Relaxed structures from a DFT study of AlCl3 adsorbed on β-Si3N4(0001) with 6.0 F and 6.0 NH per nm²

They can include metastable forms and reference structures, such as a clean host or a free molecule. Learned potentials proposed many of the starting structures, and made any amorphous part.

A slab (AlCl3F9H27N60Si45), relaxed in r2SCAN+rVV10 with the first 60 atoms held:
145
Lattice="13.1581 0 0 -6.5791 11.3953 0 0 0 29" pbc="T T F"
H 10.907 0.976 5
H 6.859 1.361 5
H 1.971 1.461 5
H 4.328 4.775 5
H 0.28 5.159 5
H 8.55 5.26 5
H -2.251 8.573 5
H 6.859 8.957 5
H 1.971 9.058 5
H 4.546 1.866 5.36
H -0.657 2.727 5.36
H 9.268 3.005 5.359
H -2.033 5.664 5.36
H 5.922 6.525 5.36
H 2.689 6.803 5.359
H 4.546 9.463 5.36
H -0.657 10.323 5.36
H -3.89 10.602 5.359
N 8.772 0 6.197
Si 10.487 0.212 6.197
Si 7.731 1.379 6.197
Si 1.52 2.207 6.197
N -0.203 2.392 6.197
N 4.609 2.426 6.197
N 8.752 2.779 6.197
N 2.193 3.798 6.197
Si 3.908 4.011 6.197
Si 1.152 5.177 6.197
Si 8.099 6.006 6.197
N -1.97 6.225 6.197
N 6.376 6.191 6.197
N 2.173 6.577 6.197
N -4.386 7.597 6.197
Si -2.672 7.809 6.197
Si 7.731 8.975 6.197
Si 1.52 9.804 6.197
N -0.203 9.989 6.197
N 4.609 10.023 6.197
N -4.406 10.375 6.197
N 4.386 0 7.649
N 10.985 1.02 7.649
N 1.97 1.372 7.649
N 6.782 1.406 7.649
Si 5.059 1.591 7.649
Si -1.152 2.42 7.649
Si 9.251 3.586 7.649
N -2.193 3.799 7.649
N 4.406 4.818 7.649
N 0.203 5.205 7.649
N 8.549 5.171 7.649
Si -1.52 5.389 7.649
Si 5.427 6.218 7.649
Si 2.672 7.384 7.649
N 4.386 7.597 7.649
N -2.173 8.617 7.649
N 1.97 8.969 7.649
N 6.782 9.003 7.649
Si 5.059 9.188 7.649
Si -1.152 10.017 7.649
Si -3.908 11.183 7.649
N 8.772 0.001 9.108
Si 10.491 0.201 9.094
Si 7.741 1.385 9.082
Si 1.51 2.21 9.093
N -0.22 2.385 9.105
N 4.624 2.416 9.103
N 8.754 2.795 9.106
N 2.193 3.797 9.102
Si 3.909 4.001 9.093
Si 1.16 5.183 9.093
Si 8.089 6.012 9.092
N -1.958 6.214 9.104
N 6.361 6.185 9.104
N 2.176 6.592 9.103
N -4.385 7.598 9.102
Si -2.669 7.799 9.094
Si 7.739 8.982 9.093
Si 1.51 9.806 9.093
N -0.218 9.987 9.107
N 4.622 10.013 9.105
N -4.403 10.391 9.104
N 10.947 1.027 10.54
N 1.995 1.398 10.535
N 6.788 1.369 10.53
N 4.376 4.823 10.535
N 0.214 5.167 10.535
N 8.574 5.199 10.535
N -2.208 8.625 10.537
N 2.004 8.998 10.533
N 6.794 8.966 10.536
Si 5.063 1.589 10.572
Si -1.161 2.406 10.573
Si 9.247 3.611 10.568
Si -1.501 5.388 10.572
Si 5.42 6.202 10.572
Si 2.667 7.398 10.57
Si 5.079 9.181 10.57
Si -1.161 10.001 10.577
Si -3.917 11.197 10.573
N 4.385 -0.001 10.675
N -2.193 3.798 10.671
N 4.388 7.594 10.67
Si 7.775 1.341 11.915
N -0.142 2.352 11.947
N 4.606 2.498 11.948
N 8.685 2.749 11.946
N 6.441 6.148 11.945
N -1.967 6.297 11.945
N 2.107 6.541 11.942
N -0.135 9.951 11.949
N 4.616 10.089 11.947
N -4.472 10.339 11.947
Si 10.483 0.224 11.99
Si 1.545 2.217 11.982
Si 3.884 4.033 11.984
Si 1.147 5.147 11.982
Si 8.127 6.016 11.985
Si -2.694 7.826 11.984
Si 7.726 8.946 11.984
Si 1.55 9.799 11.986
N 2.193 3.797 12.131
N -4.386 7.596 12.131
N 2.199 11.39 12.145
H 4.483 1.956 12.799
H -0.606 2.586 12.816
H 9.123 3.007 12.824
H -1.932 5.779 12.815
H 5.971 6.362 12.817
H 2.546 6.822 12.81
H 4.648 9.567 12.815
H -0.601 10.055 12.844
H -4.04 10.628 12.817
F 6.748 1.336 13.235
F 2.051 1.393 13.246
F 4.339 4.899 13.238
F 0.184 5.123 13.25
F 8.631 5.189 13.246
F -2.23 8.671 13.25
F 2.077 8.977 13.239
F 10.935 1.069 13.256
F 6.764 8.921 13.252
Al 6.683 1.263 15.115
Cl 4.839 2.217 15.421
Cl 0.086 10.576 15.393
Cl 8.452 2.298 15.558

A slab (AlCl3F9H27N60Si45), relaxed in r2SCAN+rVV10 with the first 60 atoms held:
145
Lattice="13.1581 0 0 -6.5791 11.3953 0 0 0 29" pbc="T T F"
H 10.907 0.976 5
H 6.859 1.361 5
H 1.971 1.461 5
H 4.328 4.775 5
H 0.28 5.159 5
H 8.55 5.26 5
H -2.251 8.573 5
H 6.859 8.957 5
H 1.971 9.058 5
H 4.546 1.866 5.36
H -0.657 2.727 5.36
H 9.268 3.005 5.359
H -2.033 5.664 5.36
H 5.922 6.525 5.36
H 2.689 6.803 5.359
H 4.546 9.463 5.36
H -0.657 10.323 5.36
H -3.89 10.602 5.359
N 8.772 0 6.197
Si 10.487 0.212 6.197
Si 7.731 1.379 6.197
Si 1.52 2.207 6.197
N -0.203 2.392 6.197
N 4.609 2.426 6.197
N 8.752 2.779 6.197
N 2.193 3.798 6.197
Si 3.908 4.011 6.197
Si 1.152 5.177 6.197
Si 8.099 6.006 6.197
N -1.97 6.225 6.197
N 6.376 6.191 6.197
N 2.173 6.577 6.197
N -4.386 7.597 6.197
Si -2.672 7.809 6.197
Si 7.731 8.975 6.197
Si 1.52 9.804 6.197
N -0.203 9.989 6.197
N 4.609 10.023 6.197
N -4.406 10.375 6.197
N 4.386 0 7.649
N 10.985 1.02 7.649
N 1.97 1.372 7.649
N 6.782 1.406 7.649
Si 5.059 1.591 7.649
Si -1.152 2.42 7.649
Si 9.251 3.586 7.649
N -2.193 3.799 7.649
N 4.406 4.818 7.649
N 0.203 5.205 7.649
N 8.549 5.171 7.649
Si -1.52 5.389 7.649
Si 5.427 6.218 7.649
Si 2.672 7.384 7.649
N 4.386 7.597 7.649
N -2.173 8.617 7.649
N 1.97 8.969 7.649
N 6.782 9.003 7.649
Si 5.059 9.188 7.649
Si -1.152 10.017 7.649
Si -3.908 11.183 7.649
N 8.773 -0.001 9.108
Si 10.487 0.201 9.082
Si 7.737 1.386 9.093
Si 1.51 2.211 9.093
N -0.22 2.384 9.103
N 4.621 2.416 9.104
N 8.758 2.792 9.107
N 2.192 3.799 9.102
Si 3.909 4.001 9.093
Si 1.159 5.184 9.093
Si 8.088 6.008 9.094
N -1.958 6.214 9.104
N 6.36 6.185 9.104
N 2.175 6.594 9.105
N -4.386 7.596 9.102
Si -2.67 7.799 9.093
Si 7.74 8.981 9.092
Si 1.507 9.806 9.094
N -0.219 9.983 9.105
N 4.622 10.014 9.106
N -4.404 10.39 9.104
N 10.949 1.033 10.531
N 1.989 1.396 10.535
N 6.791 1.363 10.534
N 4.368 4.828 10.535
N 0.213 5.17 10.536
N 8.573 5.196 10.538
N -2.211 8.625 10.536
N 1.994 8.998 10.541
N 6.794 8.967 10.534
Si 5.073 1.588 10.571
Si -1.155 2.418 10.572
Si 9.241 3.602 10.577
Si -1.503 5.391 10.573
Si 5.417 6.202 10.572
Si 2.664 7.4 10.573
Si 5.083 9.178 10.568
Si -1.168 10.003 10.571
Si -3.918 11.197 10.573
N 4.382 0 10.67
N -2.194 3.8 10.675
N 4.385 7.597 10.671
Si 10.432 0.193 11.916
N -0.14 2.359 11.949
N 4.611 2.502 11.943
N 8.685 2.738 11.949
N 6.437 6.152 11.946
N -1.969 6.3 11.947
N 2.107 6.544 11.947
N -0.15 9.95 11.948
N 4.617 10.096 11.946
N -4.476 10.34 11.946
Si 7.712 1.355 11.987
Si 1.551 2.217 11.984
Si 3.884 4.03 11.983
Si 1.147 5.151 11.983
Si 8.124 6.017 11.984
Si -2.696 7.828 11.984
Si 7.725 8.946 11.985
Si 1.531 9.802 11.99
N 2.192 3.8 12.131
N 8.771 7.597 12.132
N 2.185 11.392 12.146
H 4.635 1.981 12.811
H -0.548 2.735 12.799
H 9.011 3.088 12.845
H -1.936 5.78 12.817
H 5.971 6.381 12.815
H 2.541 6.831 12.816
H 4.622 9.588 12.825
H -0.618 10.183 12.816
H -4.056 10.64 12.817
F 10.942 1.083 13.237
F 6.735 1.31 13.239
F 2.073 1.389 13.238
F 0.18 5.124 13.246
F 6.756 8.923 13.246
F 4.345 4.876 13.25
F 8.624 5.192 13.25
F -2.236 8.674 13.252
F 2.037 8.987 13.257
Al 10.905 1.169 15.118
Cl 9.116 2.237 15.392
Cl -0.497 2.273 15.433
Cl 4.322 10.513 15.552

A slab (AlCl3F9H27N60Si45), relaxed in r2SCAN+rVV10 with the first 60 atoms held:
145
Lattice="13.1581 0 0 -6.5791 11.3953 0 0 0 29" pbc="T T F"
H 10.907 0.976 5
H 6.859 1.361 5
H 1.971 1.461 5
H 4.328 4.775 5
H 0.28 5.159 5
H 8.55 5.26 5
H -2.251 8.573 5
H 6.859 8.957 5
H 1.971 9.058 5
H 4.546 1.866 5.36
H -0.657 2.727 5.36
H 9.268 3.005 5.359
H -2.033 5.664 5.36
H 5.922 6.525 5.36
H 2.689 6.803 5.359
H 4.546 9.463 5.36
H -0.657 10.323 5.36
H -3.89 10.602 5.359
N 8.772 0 6.197
Si 10.487 0.212 6.197
Si 7.731 1.379 6.197
Si 1.52 2.207 6.197
N -0.203 2.392 6.197
N 4.609 2.426 6.197
N 8.752 2.779 6.197
N 2.193 3.798 6.197
Si 3.908 4.011 6.197
Si 1.152 5.177 6.197
Si 8.099 6.006 6.197
N -1.97 6.225 6.197
N 6.376 6.191 6.197
N 2.173 6.577 6.197
N -4.386 7.597 6.197
Si -2.672 7.809 6.197
Si 7.731 8.975 6.197
Si 1.52 9.804 6.197
N -0.203 9.989 6.197
N 4.609 10.023 6.197
N -4.406 10.375 6.197
N 4.386 0 7.649
N 10.985 1.02 7.649
N 1.97 1.372 7.649
N 6.782 1.406 7.649
Si 5.059 1.591 7.649
Si -1.152 2.42 7.649
Si 9.251 3.586 7.649
N -2.193 3.799 7.649
N 4.406 4.818 7.649
N 0.203 5.205 7.649
N 8.549 5.171 7.649
Si -1.52 5.389 7.649
Si 5.427 6.218 7.649
Si 2.672 7.384 7.649
N 4.386 7.597 7.649
N -2.173 8.617 7.649
N 1.97 8.969 7.649
N 6.782 9.003 7.649
Si 5.059 9.188 7.649
Si -1.152 10.017 7.649
Si -3.908 11.183 7.649
N 8.772 0.002 9.103
Si 10.489 0.203 9.093
Si 7.739 1.387 9.094
Si 1.509 2.211 9.094
N -0.219 2.387 9.104
N 4.621 2.416 9.105
N 8.754 2.798 9.103
N 2.191 3.799 9.102
Si 3.907 3.998 9.091
Si 1.158 5.185 9.094
Si 8.088 6.011 9.083
N -1.962 6.212 9.107
N 6.361 6.184 9.104
N 2.175 6.593 9.103
N -4.386 7.596 9.107
Si -2.667 7.799 9.094
Si 7.74 8.985 9.093
Si 1.51 9.81 9.092
N -0.219 9.985 9.104
N 4.623 10.014 9.103
N -4.401 10.392 9.106
N 10.955 1.024 10.537
N 1.992 1.401 10.539
N 6.799 1.389 10.542
N 4.367 4.825 10.533
N 0.214 5.175 10.539
N 8.567 5.19 10.536
N -2.208 8.624 10.539
N 1.994 8.998 10.535
N 6.796 8.97 10.538
Si 5.08 1.594 10.577
Si -1.159 2.404 10.574
Si 9.251 3.59 10.573
Si -1.502 5.385 10.576
Si 5.401 6.204 10.559
Si 2.662 7.404 10.568
Si 5.078 9.185 10.568
Si -1.161 10.005 10.573
Si -3.911 11.205 10.573
N 4.39 0.003 10.672
N -2.192 3.796 10.666
N 4.384 7.599 10.661
N -0.143 2.364 11.95
N 4.616 2.506 11.949
Si 8.096 6.066 11.917
N 6.423 6.162 11.939
N 2.115 6.546 11.942
N -0.139 9.951 11.945
N 4.613 10.086 11.944
N -4.465 10.348 11.95
Si 10.472 0.22 11.982
Si 7.734 1.352 11.989
Si 1.544 2.222 11.987
N 8.714 2.739 11.961
Si 3.885 4.032 11.985
Si 1.153 5.154 11.983
N -1.983 6.286 11.954
Si -2.683 7.827 11.988
Si 7.725 8.966 11.987
Si 1.548 9.817 11.983
N 8.778 0 12.131
N 2.194 3.802 12.131
N -4.386 7.604 12.131
H 4.681 2.001 12.824
H -0.609 2.633 12.811
H 9.329 2.863 12.763
H -1.863 5.788 12.832
H 5.965 6.422 12.805
H 2.535 6.844 12.814
H 4.645 9.568 12.813
H -0.601 10.199 12.812
H -4.037 10.642 12.82
F 6.757 1.309 13.243
F 4.35 4.886 13.245
F 2.05 8.992 13.25
F 10.94 1.05 13.252
F 2.048 1.399 13.253
F 0.201 5.15 13.255
F 8.543 5.201 13.267
F -2.23 8.674 13.253
F 6.768 8.924 13.256
Cl 10.764 3.896 14.755
Al 8.945 4.928 15.083
Cl 7.312 3.777 15.683
Cl 9.119 6.896 15.758

A slab (AlCl3F9H27N60Si45), relaxed in r2SCAN+rVV10 with the first 60 atoms held:
145
Lattice="13.1581 0 0 -6.5791 11.3953 0 0 0 29" pbc="T T F"
H 10.907 0.976 5
H 6.859 1.361 5
H 1.971 1.461 5
H 4.328 4.775 5
H 0.28 5.159 5
H 8.55 5.26 5
H -2.251 8.573 5
H 6.859 8.957 5
H 1.971 9.058 5
H 4.546 1.866 5.36
H -0.657 2.727 5.36
H 9.268 3.005 5.359
H -2.033 5.664 5.36
H 5.922 6.525 5.36
H 2.689 6.803 5.359
H 4.546 9.463 5.36
H -0.657 10.323 5.36
H -3.89 10.602 5.359
N 8.772 0 6.197
Si 10.487 0.212 6.197
Si 7.731 1.379 6.197
Si 1.52 2.207 6.197
N -0.203 2.392 6.197
N 4.609 2.426 6.197
N 8.752 2.779 6.197
N 2.193 3.798 6.197
Si 3.908 4.011 6.197
Si 1.152 5.177 6.197
Si 8.099 6.006 6.197
N -1.97 6.225 6.197
N 6.376 6.191 6.197
N 2.173 6.577 6.197
N -4.386 7.597 6.197
Si -2.672 7.809 6.197
Si 7.731 8.975 6.197
Si 1.52 9.804 6.197
N -0.203 9.989 6.197
N 4.609 10.023 6.197
N -4.406 10.375 6.197
N 4.386 0 7.649
N 10.985 1.02 7.649
N 1.97 1.372 7.649
N 6.782 1.406 7.649
Si 5.059 1.591 7.649
Si -1.152 2.42 7.649
Si 9.251 3.586 7.649
N -2.193 3.799 7.649
N 4.406 4.818 7.649
N 0.203 5.205 7.649
N 8.549 5.171 7.649
Si -1.52 5.389 7.649
Si 5.427 6.218 7.649
Si 2.672 7.384 7.649
N 4.386 7.597 7.649
N -2.173 8.617 7.649
N 1.97 8.969 7.649
N 6.782 9.003 7.649
Si 5.059 9.188 7.649
Si -1.152 10.017 7.649
Si -3.908 11.183 7.649
N 8.772 0 9.104
Si 10.488 0.202 9.093
Si 7.739 1.385 9.091
Si 1.51 2.211 9.093
N -0.219 2.386 9.105
N 4.621 2.416 9.104
N 8.755 2.794 9.104
N 2.193 3.798 9.104
Si 3.909 4 9.091
Si 1.159 5.184 9.093
Si 8.089 6.01 9.091
N -1.958 6.214 9.105
N 6.36 6.185 9.104
N 2.176 6.592 9.104
N -4.386 7.597 9.104
Si -2.669 7.799 9.093
Si 7.739 8.982 9.093
Si 1.51 9.807 9.093
N -0.219 9.984 9.105
N 4.622 10.013 9.105
N -4.404 10.392 9.105
N 10.948 1.029 10.537
N 1.996 1.4 10.537
N 6.792 1.372 10.534
N 4.371 4.826 10.534
N 0.213 5.169 10.536
N 8.573 5.197 10.534
N -2.209 8.626 10.536
N 1.995 8.995 10.536
N 6.793 8.967 10.537
Si 5.076 1.589 10.571
Si -1.163 2.406 10.572
Si 9.243 3.601 10.571
Si -1.504 5.387 10.572
Si 5.417 6.204 10.571
Si 2.665 7.399 10.572
Si 5.076 9.186 10.572
Si -1.162 10.004 10.572
Si -3.915 11.199 10.572
N 4.386 0.001 10.675
N 10.964 3.798 10.674
N 4.386 7.596 10.675
N -0.142 2.351 11.947
N 4.615 2.503 11.947
N 8.683 2.744 11.946
N 6.439 6.147 11.947
N -1.968 6.299 11.946
N 2.107 6.541 11.946
N -0.14 9.949 11.946
N 4.613 10.097 11.947
N -4.473 10.342 11.947
Si 10.465 0.229 11.983
Si 7.729 1.346 11.975
Si 1.545 2.217 11.983
Si 3.88 4.028 11.975
Si 1.145 5.149 11.982
Si 8.127 6.02 11.975
Si -2.693 7.829 11.982
Si 7.726 8.949 11.983
Si 1.546 9.812 11.982
N 2.191 3.798 12.134
N -4.385 7.598 12.133
N 2.193 11.393 12.133
H 4.596 1.972 12.811
H -0.61 2.58 12.816
H 9.149 2.998 12.81
H -1.935 5.78 12.814
H 5.987 6.422 12.812
H 2.549 6.823 12.812
H 4.643 9.575 12.814
H -0.606 10.187 12.813
H -4.036 10.629 12.814
F 6.757 1.328 13.241
F 4.35 4.88 13.241
F 8.627 5.188 13.243
F 10.922 1.074 13.255
F 2.048 1.399 13.255
F 0.186 5.125 13.254
F -2.234 8.671 13.255
F 6.767 8.922 13.255
F 2.047 8.994 13.255
Al 6.554 3.787 15.479
Cl 4.838 2.625 15.572
Cl 8.419 2.886 15.602
Cl 6.407 5.854 15.596
